Relaxed structures from a DFT study of an adlayer of PF3 on Si-terminated NiSi2(111)

They can include metastable forms and reference structures, such as a clean host or a free molecule. Learned potentials proposed many of the starting structures, and made any amorphous part.

A slab (F12Ni36P4Si72), relaxed in rev-vdW-DF2 with the first 54 atoms held:
124
Lattice="11.5344 0 0 -5.7672 9.9891 0 0 0 27.5" pbc="T T F"
Si 0 2.22 6
Si 3.845 2.22 6
Si 7.69 2.22 6
Si -1.922 5.55 6
Si 1.922 5.55 6
Si 5.767 5.55 6
Si -3.845 8.879 6
Si 0 8.879 6
Si 3.845 8.879 6
Ni 1.922 1.11 6.785
Ni 5.767 1.11 6.785
Ni 9.612 1.11 6.785
Ni 0 4.44 6.785
Ni 3.845 4.44 6.785
Ni 7.69 4.44 6.785
Ni -1.922 7.769 6.785
Ni 1.922 7.769 6.785
Ni 5.767 7.769 6.785
Si 0 0 7.57
Si 3.845 0 7.57
Si 7.69 0 7.57
Si -1.922 3.33 7.57
Si 1.922 3.33 7.57
Si 5.767 3.33 7.57
Si -3.845 6.659 7.57
Si 0 6.659 7.57
Si 3.845 6.659 7.57
Si 1.922 1.11 9.139
Si 5.767 1.11 9.139
Si 9.612 1.11 9.139
Si 0 4.44 9.139
Si 3.845 4.44 9.139
Si 7.69 4.44 9.139
Si -1.922 7.769 9.139
Si 1.922 7.769 9.139
Si 5.767 7.769 9.139
Ni 0 0 9.924
Ni 3.845 0 9.924
Ni 7.69 0 9.924
Ni -1.922 3.33 9.924
Ni 1.922 3.33 9.924
Ni 5.767 3.33 9.924
Ni -3.845 6.659 9.924
Ni 0 6.659 9.924
Ni 3.845 6.659 9.924
Si 0 2.22 10.709
Si 3.845 2.22 10.709
Si 7.69 2.22 10.709
Si -1.922 5.55 10.709
Si 1.922 5.55 10.709
Si 5.767 5.55 10.709
Si -3.845 8.879 10.709
Si 0 8.879 10.709
Si 3.845 8.879 10.709
Si -1.887 3.309 12.274
Si 1.956 3.31 12.274
Si 5.8 3.31 12.273
Si -3.812 6.639 12.274
Si 0.034 6.641 12.272
Si 3.879 6.639 12.272
Si -5.734 9.97 12.274
Si -1.888 9.97 12.273
Si 1.954 9.968 12.272
Ni 0.037 2.199 13.067
Ni 3.883 2.201 13.061
Ni 7.724 2.198 13.056
Ni -1.886 5.529 13.058
Ni 1.961 5.529 13.06
Ni 5.803 5.527 13.067
Ni -3.808 8.856 13.058
Ni 0.035 8.857 13.063
Ni 3.881 8.857 13.055
Si 1.964 1.085 13.849
Si 9.647 1.085 13.847
Si 7.731 4.416 13.847
Si 5.804 7.749 13.849
Si 5.806 1.088 13.858
Si 0.039 4.421 13.852
Si 3.881 4.417 13.856
Si -1.885 7.745 13.86
Si 1.961 7.747 13.857
Si 3.9 2.189 15.449
Si 7.743 2.19 15.443
Si -1.865 5.518 15.446
Si 1.979 5.518 15.448
Si -3.791 8.845 15.445
Si 0.051 8.845 15.449
Si 3.899 8.844 15.441
Si 0.053 2.188 15.456
Si 5.822 5.518 15.454
Ni 1.98 1.074 16.142
Ni 9.659 1.073 16.138
Ni 0.057 4.414 16.145
Ni 7.749 4.405 16.136
Ni 5.819 7.742 16.142
Ni 5.821 1.077 16.159
Ni 3.897 4.406 16.154
Ni -1.867 7.736 16.162
Ni 1.975 7.738 16.155
Si -1.869 3.296 16.906
Si 1.973 3.295 16.908
Si 5.827 3.301 16.903
Si -3.794 6.626 16.9
Si 0.055 6.627 16.901
Si 3.899 6.629 16.903
Si -5.718 9.96 16.903
Si -1.87 9.956 16.887
Si 1.975 9.961 16.884
P -0.016 2.196 19.34
P 5.963 5.563 19.357
F 3.518 8.518 19.854
F 10.244 1.615 20.113
P 4.213 1.733 20.064
F 0.098 3.566 20.141
F 7.167 4.795 20.063
F 1.142 8.228 20.067
P 2.214 9.409 20.093
F 1.089 1.387 20.168
F 4.781 4.931 20.232
F 6.094 6.933 20.153
F 4.101 0.167 20.348
F 5.794 1.855 20.278
F 3.767 2.242 21.497
F 2.339 9.546 21.669

A slab (F12Ni36P4Si72), relaxed in rev-vdW-DF2 with the first 54 atoms held:
124
Lattice="11.5344 0 0 -5.7672 9.9891 0 0 0 27.5" pbc="T T F"
Si 0 2.22 6
Si 3.845 2.22 6
Si 7.69 2.22 6
Si -1.922 5.55 6
Si 1.922 5.55 6
Si 5.767 5.55 6
Si -3.845 8.879 6
Si 0 8.879 6
Si 3.845 8.879 6
Ni 1.922 1.11 6.785
Ni 5.767 1.11 6.785
Ni 9.612 1.11 6.785
Ni 0 4.44 6.785
Ni 3.845 4.44 6.785
Ni 7.69 4.44 6.785
Ni -1.922 7.769 6.785
Ni 1.922 7.769 6.785
Ni 5.767 7.769 6.785
Si 0 0 7.57
Si 3.845 0 7.57
Si 7.69 0 7.57
Si -1.922 3.33 7.57
Si 1.922 3.33 7.57
Si 5.767 3.33 7.57
Si -3.845 6.659 7.57
Si 0 6.659 7.57
Si 3.845 6.659 7.57
Si 1.922 1.11 9.139
Si 5.767 1.11 9.139
Si 9.612 1.11 9.139
Si 0 4.44 9.139
Si 3.845 4.44 9.139
Si 7.69 4.44 9.139
Si -1.922 7.769 9.139
Si 1.922 7.769 9.139
Si 5.767 7.769 9.139
Ni 0 0 9.924
Ni 3.845 0 9.924
Ni 7.69 0 9.924
Ni -1.922 3.33 9.924
Ni 1.922 3.33 9.924
Ni 5.767 3.33 9.924
Ni -3.845 6.659 9.924
Ni 0 6.659 9.924
Ni 3.845 6.659 9.924
Si 0 2.22 10.709
Si 3.845 2.22 10.709
Si 7.69 2.22 10.709
Si -1.922 5.55 10.709
Si 1.922 5.55 10.709
Si 5.767 5.55 10.709
Si -3.845 8.879 10.709
Si 0 8.879 10.709
Si 3.845 8.879 10.709
Si -1.888 3.311 12.273
Si 1.956 3.309 12.273
Si 5.8 3.31 12.273
Si -3.81 6.64 12.272
Si 0.032 6.639 12.271
Si 3.877 6.641 12.273
Si -5.734 9.969 12.275
Si -1.889 9.97 12.273
Si 1.957 9.969 12.274
Ni 0.038 2.198 13.06
Ni 3.881 2.198 13.068
Ni 7.725 2.199 13.058
Ni -1.887 5.529 13.062
Ni 1.958 5.527 13.057
Ni 5.803 5.527 13.057
Ni -3.807 8.86 13.061
Ni 0.035 8.858 13.057
Ni 3.881 8.858 13.067
Si 5.808 1.086 13.848
Si 5.808 7.746 13.849
Si 1.958 1.087 13.856
Si 9.65 1.091 13.851
Si 0.038 4.416 13.857
Si 3.881 4.42 13.85
Si 7.727 4.417 13.855
Si -1.883 7.748 13.858
Si 1.957 7.745 13.85
Si 0.057 2.188 15.448
Si 7.743 2.188 15.444
Si -1.868 5.52 15.447
Si 1.974 5.517 15.444
Si 5.819 5.517 15.442
Si -3.789 8.849 15.449
Si 0.054 8.847 15.444
Si 3.898 2.189 15.455
Si 3.897 8.849 15.457
Ni 5.826 1.077 16.138
Ni 9.667 1.084 16.145
Ni 3.897 4.413 16.144
Ni 1.97 7.733 16.143
Ni 5.825 7.736 16.141
Ni 1.974 1.076 16.153
Ni 0.052 4.409 16.155
Ni 7.742 4.409 16.154
Ni -1.867 7.736 16.159
Si -1.874 3.3 16.885
Si 1.976 3.3 16.903
Si 5.819 3.299 16.9
Si -3.794 6.627 16.882
Si 0.054 6.628 16.9
Si 3.897 6.631 16.901
Si -5.717 9.956 16.912
Si -1.863 9.961 16.901
Si 1.976 9.958 16.906
P 3.985 2.195 19.366
P 3.814 8.827 19.367
F 0.08 2.57 19.809
F 5.285 1.626 20.091
F -0.563 4.868 20.065
P -3.287 8.149 20.067
F 2.586 8.133 20.102
F 9.559 0.212 20.185
F 2.909 1.381 20.221
P -1.219 3.421 20.191
F 3.883 3.568 20.166
F 4.978 8.12 20.205
F -1.701 8.281 20.178
F -3.378 6.573 20.326
F -3.647 8.619 21.538
F -1.107 3.272 21.767

A slab (F12Ni36P4Si72), relaxed in rev-vdW-DF2 with the first 54 atoms held:
124
Lattice="11.5344 0 0 -5.7672 9.9891 0 0 0 27.5" pbc="T T F"
Si 0 2.22 6
Si 3.845 2.22 6
Si 7.69 2.22 6
Si -1.922 5.55 6
Si 1.922 5.55 6
Si 5.767 5.55 6
Si -3.845 8.879 6
Si 0 8.879 6
Si 3.845 8.879 6
Ni 1.922 1.11 6.785
Ni 5.767 1.11 6.785
Ni 9.612 1.11 6.785
Ni 0 4.44 6.785
Ni 3.845 4.44 6.785
Ni 7.69 4.44 6.785
Ni -1.922 7.769 6.785
Ni 1.922 7.769 6.785
Ni 5.767 7.769 6.785
Si 0 0 7.57
Si 3.845 0 7.57
Si 7.69 0 7.57
Si -1.922 3.33 7.57
Si 1.922 3.33 7.57
Si 5.767 3.33 7.57
Si -3.845 6.659 7.57
Si 0 6.659 7.57
Si 3.845 6.659 7.57
Si 1.922 1.11 9.139
Si 5.767 1.11 9.139
Si 9.612 1.11 9.139
Si 0 4.44 9.139
Si 3.845 4.44 9.139
Si 7.69 4.44 9.139
Si -1.922 7.769 9.139
Si 1.922 7.769 9.139
Si 5.767 7.769 9.139
Ni 0 0 9.924
Ni 3.845 0 9.924
Ni 7.69 0 9.924
Ni -1.922 3.33 9.924
Ni 1.922 3.33 9.924
Ni 5.767 3.33 9.924
Ni -3.845 6.659 9.924
Ni 0 6.659 9.924
Ni 3.845 6.659 9.924
Si 0 2.22 10.709
Si 3.845 2.22 10.709
Si 7.69 2.22 10.709
Si -1.922 5.55 10.709
Si 1.922 5.55 10.709
Si 5.767 5.55 10.709
Si -3.845 8.879 10.709
Si 0 8.879 10.709
Si 3.845 8.879 10.709
Si -1.89 3.311 12.273
Si 1.956 3.311 12.273
Si 5.801 3.311 12.272
Si -3.81 6.641 12.271
Si 0.034 6.64 12.274
Si 3.879 6.639 12.273
Si -5.733 9.969 12.272
Si -1.889 9.969 12.273
Si 1.955 9.97 12.274
Ni 0.038 2.199 13.059
Ni 3.879 2.198 13.058
Ni 7.726 2.199 13.06
Ni -1.886 5.532 13.061
Ni 1.959 5.528 13.066
Ni 5.805 5.531 13.061
Ni -3.808 8.858 13.065
Ni 0.034 8.857 13.064
Ni 3.882 8.856 13.061
Si 0.036 4.417 13.847
Si 3.887 4.416 13.846
Si 1.961 7.749 13.848
Si 1.961 1.087 13.855
Si 5.804 1.089 13.852
Si 9.651 1.087 13.851
Si 7.729 4.418 13.856
Si -1.886 7.747 13.862
Si 5.806 7.747 13.86
Si 0.057 2.187 15.443
Si 3.897 2.188 15.443
Si 7.742 2.19 15.444
Si -1.868 5.524 15.448
Si 5.824 5.52 15.446
Si -3.791 8.846 15.449
Si 3.9 8.845 15.444
Si 1.977 5.518 15.45
Si 0.053 8.848 15.453
Ni 0.05 4.405 16.14
Ni 3.907 4.405 16.137
Ni 1.976 7.742 16.142
Ni 1.974 1.077 16.157
Ni 5.821 1.083 16.151
Ni 9.667 1.078 16.151
Ni 7.745 4.41 16.157
Ni -1.87 7.739 16.167
Ni 5.823 7.738 16.164
Si -1.866 3.295 16.88
Si 1.978 3.304 16.902
Si 5.82 3.301 16.898
Si -3.793 6.627 16.901
Si 0.056 6.624 16.914
Si 3.894 6.625 16.902
Si -5.718 9.958 16.886
Si -1.87 9.962 16.885
Si 1.977 9.961 16.889
P 2.029 5.464 19.294
F -2.286 5.26 19.897
P 0.23 9.489 19.895
F -3.46 9.834 20.042
F 5.283 0.918 20.099
F 0.46 1.37 20.111
F 7.746 3.394 20.093
P 9.314 3.683 20.146
F 0.899 4.671 20.117
F 3.283 4.836 20.052
F 1.953 6.819 20.142
P 2.051 1.408 20.271
F 1.651 9.901 20.484
F -0.349 8.78 21.192
F -2.066 3.729 21.726
F 2.1 1.396 21.858

A slab (F15Ni36P5Si72), relaxed in rev-vdW-DF2 with the first 54 atoms held:
128
Lattice="11.5344 0 0 -5.7672 9.9891 0 0 0 27.5" pbc="T T F"
Si 0 2.22 6
Si 3.845 2.22 6
Si 7.69 2.22 6
Si -1.922 5.55 6
Si 1.922 5.55 6
Si 5.767 5.55 6
Si -3.845 8.879 6
Si 0 8.879 6
Si 3.845 8.879 6
Ni 1.922 1.11 6.785
Ni 5.767 1.11 6.785
Ni 9.612 1.11 6.785
Ni 0 4.44 6.785
Ni 3.845 4.44 6.785
Ni 7.69 4.44 6.785
Ni -1.922 7.769 6.785
Ni 1.922 7.769 6.785
Ni 5.767 7.769 6.785
Si 0 0 7.57
Si 3.845 0 7.57
Si 7.69 0 7.57
Si -1.922 3.33 7.57
Si 1.922 3.33 7.57
Si 5.767 3.33 7.57
Si -3.845 6.659 7.57
Si 0 6.659 7.57
Si 3.845 6.659 7.57
Si 1.922 1.11 9.139
Si 5.767 1.11 9.139
Si 9.612 1.11 9.139
Si 0 4.44 9.139
Si 3.845 4.44 9.139
Si 7.69 4.44 9.139
Si -1.922 7.769 9.139
Si 1.922 7.769 9.139
Si 5.767 7.769 9.139
Ni 0 0 9.924
Ni 3.845 0 9.924
Ni 7.69 0 9.924
Ni -1.922 3.33 9.924
Ni 1.922 3.33 9.924
Ni 5.767 3.33 9.924
Ni -3.845 6.659 9.924
Ni 0 6.659 9.924
Ni 3.845 6.659 9.924
Si 0 2.22 10.709
Si 3.845 2.22 10.709
Si 7.69 2.22 10.709
Si -1.922 5.55 10.709
Si 1.922 5.55 10.709
Si 5.767 5.55 10.709
Si -3.845 8.879 10.709
Si 0 8.879 10.709
Si 3.845 8.879 10.709
Si -1.898 3.316 12.275
Si 1.954 3.317 12.266
Si 5.805 3.314 12.272
Si -3.814 6.634 12.272
Si 0.019 6.636 12.281
Si 3.892 6.631 12.278
Si -5.74 9.97 12.265
Si -1.887 9.969 12.266
Si 1.952 9.985 12.282
Ni 0.037 2.2 13.047
Ni 3.874 2.203 13.04
Ni 1.96 5.535 13.045
Ni -3.816 8.863 13.039
Ni 0.036 8.858 13.049
Ni 3.877 8.853 13.043
Ni 7.723 2.229 13.107
Ni -1.914 5.517 13.104
Ni 5.826 5.514 13.108
Si 1.962 1.088 13.826
Si 5.798 1.088 13.841
Si 9.649 1.082 13.826
Si 0.041 4.423 13.829
Si 3.874 4.419 13.844
Si -1.888 7.753 13.842
Si 5.801 7.751 13.84
Si 1.958 7.748 13.852
Si 7.729 4.418 14.004
Si 0.072 2.179 15.409
Si 3.882 2.184 15.402
Si 1.973 5.527 15.431
Si 0.058 8.843 15.437
Si 3.892 8.844 15.426
Si -3.795 8.871 15.398
Si 7.742 2.225 15.514
Si -1.897 5.504 15.509
Si 5.845 5.5 15.508
Ni 1.984 1.075 16.125
Ni 5.815 1.073 16.128
Ni 9.666 1.068 16.101
Ni 0.058 4.416 16.105
Ni 3.887 4.409 16.133
Ni -1.867 7.748 16.131
Ni 5.816 7.745 16.129
Ni 1.976 7.737 16.153
Ni 7.737 4.411 16.517
Si 1.959 3.297 16.889
Si 0.058 6.632 16.924
Si 3.89 6.637 16.898
Si -3.793 6.786 16.927
Si -5.718 9.967 16.89
Si -1.873 9.963 16.872
Si 1.977 9.954 16.896
Si -1.722 3.208 16.974
Si 5.68 3.217 16.955
P 7.775 4.442 18.662
P 0.064 2.23 19.259
F -2.556 5.123 19.418
F 7.752 3.083 19.473
F 6.601 5.156 19.452
F 1.927 5.727 19.758
F -4.068 8.678 19.791
F 3.183 8.695 20.008
F 10.461 1.429 20.056
F 1.305 1.659 20.099
F -0.076 3.602 20.051
F 0.781 8.762 20.057
F 3.519 3.976 20.15
P 3.448 5.572 20.219
P 2.012 9.777 20.152
P -2.631 9.163 20.307
F -1.978 7.72 20.448
F 2.049 9.895 21.739
F 3.201 5.703 21.784
F -3.019 9.373 21.832

A slab (F15Ni36P5Si72), relaxed in rev-vdW-DF2 with the first 54 atoms held:
128
Lattice="11.5344 0 0 -5.7672 9.9891 0 0 0 27.5" pbc="T T F"
Si 0 2.22 6
Si 3.845 2.22 6
Si 7.69 2.22 6
Si -1.922 5.55 6
Si 1.922 5.55 6
Si 5.767 5.55 6
Si -3.845 8.879 6
Si 0 8.879 6
Si 3.845 8.879 6
Ni 1.922 1.11 6.785
Ni 5.767 1.11 6.785
Ni 9.612 1.11 6.785
Ni 0 4.44 6.785
Ni 3.845 4.44 6.785
Ni 7.69 4.44 6.785
Ni -1.922 7.769 6.785
Ni 1.922 7.769 6.785
Ni 5.767 7.769 6.785
Si 0 0 7.57
Si 3.845 0 7.57
Si 7.69 0 7.57
Si -1.922 3.33 7.57
Si 1.922 3.33 7.57
Si 5.767 3.33 7.57
Si -3.845 6.659 7.57
Si 0 6.659 7.57
Si 3.845 6.659 7.57
Si 1.922 1.11 9.139
Si 5.767 1.11 9.139
Si 9.612 1.11 9.139
Si 0 4.44 9.139
Si 3.845 4.44 9.139
Si 7.69 4.44 9.139
Si -1.922 7.769 9.139
Si 1.922 7.769 9.139
Si 5.767 7.769 9.139
Ni 0 0 9.924
Ni 3.845 0 9.924
Ni 7.69 0 9.924
Ni -1.922 3.33 9.924
Ni 1.922 3.33 9.924
Ni 5.767 3.33 9.924
Ni -3.845 6.659 9.924
Ni 0 6.659 9.924
Ni 3.845 6.659 9.924
Si 0 2.22 10.709
Si 3.845 2.22 10.709
Si 7.69 2.22 10.709
Si -1.922 5.55 10.709
Si 1.922 5.55 10.709
Si 5.767 5.55 10.709
Si -3.845 8.879 10.709
Si 0 8.879 10.709
Si 3.845 8.879 10.709
Si -1.89 3.309 12.271
Si 1.955 3.312 12.272
Si 5.8 3.311 12.272
Si -3.813 6.639 12.274
Si 0.034 6.639 12.272
Si 3.878 6.641 12.273
Si -5.734 9.968 12.274
Si -1.891 9.969 12.274
Si 1.956 9.97 12.272
Ni 0.034 2.197 13.059
Ni 3.88 2.199 13.059
Ni 7.725 2.199 13.062
Ni -1.888 5.526 13.058
Ni 1.96 5.53 13.062
Ni 5.803 5.528 13.066
Ni -3.811 8.856 13.069
Ni 0.036 8.859 13.058
Ni 3.881 8.859 13.064
Si 1.959 1.089 13.847
Si 0.038 4.417 13.849
Si -1.883 7.745 13.844
Si 5.804 1.088 13.851
Si 9.649 1.088 13.857
Si 3.882 4.417 13.857
Si 7.727 4.417 13.856
Si 1.96 7.749 13.857
Si 5.802 7.746 13.856
Si 0.049 2.187 15.444
Si 3.895 2.187 15.441
Si 7.741 2.189 15.444
Si -1.87 5.515 15.442
Si 1.977 5.521 15.447
Si 0.053 8.849 15.441
Si 5.82 5.519 15.452
Si -3.792 8.847 15.456
Si 3.9 8.849 15.451
Ni 1.972 1.082 16.142
Ni 0.055 4.408 16.146
Ni -1.863 7.733 16.137
Ni 5.817 1.08 16.15
Ni 9.662 1.081 16.16
Ni 3.896 4.408 16.161
Ni 7.742 4.407 16.159
Ni 1.976 7.739 16.16
Ni 5.815 7.735 16.157
Si -1.87 3.303 16.888
Si 1.972 3.295 16.883
Si 5.817 3.294 16.882
Si -3.786 6.631 16.903
Si 0.05 6.628 16.887
Si 3.895 6.628 16.905
Si -5.716 9.96 16.913
Si -1.873 9.957 16.902
Si 1.97 9.962 16.881
P -3.656 8.838 19.365
F 0.132 2.329 19.746
F 1.253 5.361 19.732
P 6.358 4.883 20.055
F -2.419 8.103 20.054
F 1.006 8.391 20.119
F 3.28 9.155 20.081
F 2.187 0.199 20.203
P -1.03 3.344 20.164
F 6.724 8.133 20.224
P 1.812 9.774 20.204
F 6.407 3.314 20.335
F 3.201 4.119 20.349
F 7.906 5.178 20.317
P 2.698 5.637 20.372
F 9.387 2.243 20.486
F 5.816 5.331 21.484
F -0.557 3.591 21.661
F 1.784 9.924 21.785
F 2.244 5.691 21.889

A slab (F15Ni36P5Si72), relaxed in rev-vdW-DF2 with the first 54 atoms held:
128
Lattice="11.5344 0 0 -5.7672 9.9891 0 0 0 27.5" pbc="T T F"
Si 0 2.22 6
Si 3.845 2.22 6
Si 7.69 2.22 6
Si -1.922 5.55 6
Si 1.922 5.55 6
Si 5.767 5.55 6
Si -3.845 8.879 6
Si 0 8.879 6
Si 3.845 8.879 6
Ni 1.922 1.11 6.785
Ni 5.767 1.11 6.785
Ni 9.612 1.11 6.785
Ni 0 4.44 6.785
Ni 3.845 4.44 6.785
Ni 7.69 4.44 6.785
Ni -1.922 7.769 6.785
Ni 1.922 7.769 6.785
Ni 5.767 7.769 6.785
Si 0 0 7.57
Si 3.845 0 7.57
Si 7.69 0 7.57
Si -1.922 3.33 7.57
Si 1.922 3.33 7.57
Si 5.767 3.33 7.57
Si -3.845 6.659 7.57
Si 0 6.659 7.57
Si 3.845 6.659 7.57
Si 1.922 1.11 9.139
Si 5.767 1.11 9.139
Si 9.612 1.11 9.139
Si 0 4.44 9.139
Si 3.845 4.44 9.139
Si 7.69 4.44 9.139
Si -1.922 7.769 9.139
Si 1.922 7.769 9.139
Si 5.767 7.769 9.139
Ni 0 0 9.924
Ni 3.845 0 9.924
Ni 7.69 0 9.924
Ni -1.922 3.33 9.924
Ni 1.922 3.33 9.924
Ni 5.767 3.33 9.924
Ni -3.845 6.659 9.924
Ni 0 6.659 9.924
Ni 3.845 6.659 9.924
Si 0 2.22 10.709
Si 3.845 2.22 10.709
Si 7.69 2.22 10.709
Si -1.922 5.55 10.709
Si 1.922 5.55 10.709
Si 5.767 5.55 10.709
Si -3.845 8.879 10.709
Si 0 8.879 10.709
Si 3.845 8.879 10.709
Si -1.896 3.309 12.265
Si 1.958 3.31 12.266
Si 5.8 3.324 12.282
Si -3.819 6.646 12.271
Si 0.033 6.646 12.266
Si 3.884 6.644 12.274
Si -5.734 9.963 12.271
Si -1.905 9.964 12.279
Si 1.969 9.963 12.282
Ni 0.035 2.203 13.039
Ni 3.881 2.196 13.045
Ni -1.886 5.532 13.04
Ni 1.953 5.528 13.045
Ni 0.031 8.866 13.046
Ni 7.72 2.197 13.051
Ni 5.804 5.558 13.104
Ni -3.832 8.845 13.109
Ni 3.908 8.844 13.106
Si 1.959 1.095 13.838
Si 9.649 1.092 13.842
Si 0.033 4.417 13.823
Si 3.88 4.413 13.825
Si 7.73 4.417 13.843
Si -1.882 7.748 13.843
Si 1.953 7.751 13.825
Si 5.802 1.09 13.853
Si 5.808 7.746 14.005
Si 0.052 2.21 15.399
Si 3.905 2.184 15.432
Si 7.732 2.189 15.437
Si -1.85 5.513 15.4
Si 1.956 5.511 15.408
Si 0.052 8.857 15.431
Si 5.816 5.552 15.51
Si -3.82 8.839 15.509
Si 3.933 8.831 15.512
Ni 1.976 1.09 16.124
Ni 9.661 1.088 16.132
Ni 0.043 4.406 16.121
Ni 3.899 4.398 16.099
Ni 7.746 4.407 16.13
Ni -1.861 7.74 16.131
Ni 1.969 7.747 16.1
Ni 5.82 1.081 16.155
Ni 5.828 7.742 16.529
Si 0.051 0.132 16.945
Si -1.868 3.303 16.871
Si 1.974 3.313 16.882
Si 5.815 3.296 16.924
Si -3.658 6.554 16.922
Si 0.064 6.63 16.896
Si -1.864 9.966 16.907
Si 1.965 9.96 16.896
Si 3.748 6.543 16.97
P 5.835 7.729 18.676
P 2.026 5.489 19.216
F 5.841 6.351 19.445
F -4.5 8.408 19.446
F 4.655 8.417 19.471
F -1.964 5.712 19.784
P 3.338 1.558 20.041
F 3.279 4.827 19.954
F 6.438 1.464 20.137
F 0.903 4.721 20.071
F 1.998 6.845 20.061
F 1.753 1.411 20.177
F 7.807 4.145 20.2
P -2.134 4.168 20.172
P 7.312 0.13 20.267
F 8.742 0.844 20.311
F 3.718 0.048 20.407
F 3.614 2.187 21.471
F -1.897 4.317 21.734
F 1.372 9.911 21.832

A slab (F15Ni36P5Si72), relaxed in rev-vdW-DF2 with the first 54 atoms held:
128
Lattice="11.5344 0 0 -5.7672 9.9891 0 0 0 27.5" pbc="T T F"
Si 0 2.22 6
Si 3.845 2.22 6
Si 7.69 2.22 6
Si -1.922 5.55 6
Si 1.922 5.55 6
Si 5.767 5.55 6
Si -3.845 8.879 6
Si 0 8.879 6
Si 3.845 8.879 6
Ni 1.922 1.11 6.785
Ni 5.767 1.11 6.785
Ni 9.612 1.11 6.785
Ni 0 4.44 6.785
Ni 3.845 4.44 6.785
Ni 7.69 4.44 6.785
Ni -1.922 7.769 6.785
Ni 1.922 7.769 6.785
Ni 5.767 7.769 6.785
Si 0 0 7.57
Si 3.845 0 7.57
Si 7.69 0 7.57
Si -1.922 3.33 7.57
Si 1.922 3.33 7.57
Si 5.767 3.33 7.57
Si -3.845 6.659 7.57
Si 0 6.659 7.57
Si 3.845 6.659 7.57
Si 1.922 1.11 9.139
Si 5.767 1.11 9.139
Si 9.612 1.11 9.139
Si 0 4.44 9.139
Si 3.845 4.44 9.139
Si 7.69 4.44 9.139
Si -1.922 7.769 9.139
Si 1.922 7.769 9.139
Si 5.767 7.769 9.139
Ni 0 0 9.924
Ni 3.845 0 9.924
Ni 7.69 0 9.924
Ni -1.922 3.33 9.924
Ni 1.922 3.33 9.924
Ni 5.767 3.33 9.924
Ni -3.845 6.659 9.924
Ni 0 6.659 9.924
Ni 3.845 6.659 9.924
Si 0 2.22 10.709
Si 3.845 2.22 10.709
Si 7.69 2.22 10.709
Si -1.922 5.55 10.709
Si 1.922 5.55 10.709
Si 5.767 5.55 10.709
Si -3.845 8.879 10.709
Si 0 8.879 10.709
Si 3.845 8.879 10.709
Si -1.889 3.31 12.273
Si 1.957 3.31 12.272
Si 5.8 3.31 12.272
Si -3.811 6.639 12.273
Si 0.033 6.64 12.273
Si 3.878 6.641 12.273
Si -5.734 9.969 12.273
Si -1.889 9.97 12.272
Si 1.957 9.969 12.273
Ni 0.036 2.197 13.06
Ni 3.881 2.199 13.063
Ni 7.727 2.198 13.06
Ni -1.886 5.528 13.064
Ni 1.959 5.53 13.059
Ni 5.802 5.529 13.06
Ni -3.81 8.858 13.06
Ni 0.037 8.858 13.06
Ni 3.881 8.858 13.067
Si 0.041 4.416 13.847
Si 7.725 4.416 13.848
Si -1.884 7.75 13.848
Si 1.96 1.087 13.858
Si 5.807 1.088 13.856
Si 9.65 1.088 13.855
Si 3.883 4.418 13.858
Si 1.96 7.747 13.855
Si 5.806 7.747 13.854
Si 0.053 2.185 15.445
Si 3.898 2.189 15.448
Si 7.743 2.187 15.445
Si -1.869 5.518 15.448
Si 1.978 5.519 15.445
Si 5.82 5.521 15.445
Si -3.792 8.848 15.446
Si 0.057 8.848 15.444
Si 3.898 8.848 15.454
Ni 0.058 4.404 16.14
Ni 7.739 4.406 16.142
Ni -1.867 7.743 16.142
Ni 1.977 1.078 16.161
Ni 5.82 1.079 16.159
Ni 9.664 1.079 16.155
Ni 3.899 4.408 16.16
Ni 1.976 7.736 16.155
Ni 5.821 7.739 16.153
Si -1.87 3.302 16.898
Si 1.974 3.297 16.89
Si 5.819 3.301 16.891
Si -3.79 6.629 16.9
Si 0.051 6.625 16.898
Si 3.901 6.627 16.898
Si -5.714 9.961 16.898
Si -1.866 9.958 16.891
Si 1.973 9.957 16.896
P -1.878 5.522 19.323
P 3.892 8.848 19.637
F 7.941 2.053 19.753
F 1.986 5.763 19.75
F -4.024 8.74 19.751
F -0.911 4.542 20.14
F 8.321 5.175 20.134
F -1.514 6.854 20.135
F 5.696 1.359 20.246
P 6.548 2.713 20.189
P 2.105 4.225 20.185
F 3.702 4.159 20.245
P -2.759 9.618 20.193
F 2.257 1.041 20.253
F 10.335 0.066 20.424
F 4.596 7.656 20.423
F 2.505 8.831 20.417
F 6.85 2.826 21.743
F 1.854 4.429 21.739
F -2.816 9.294 21.746
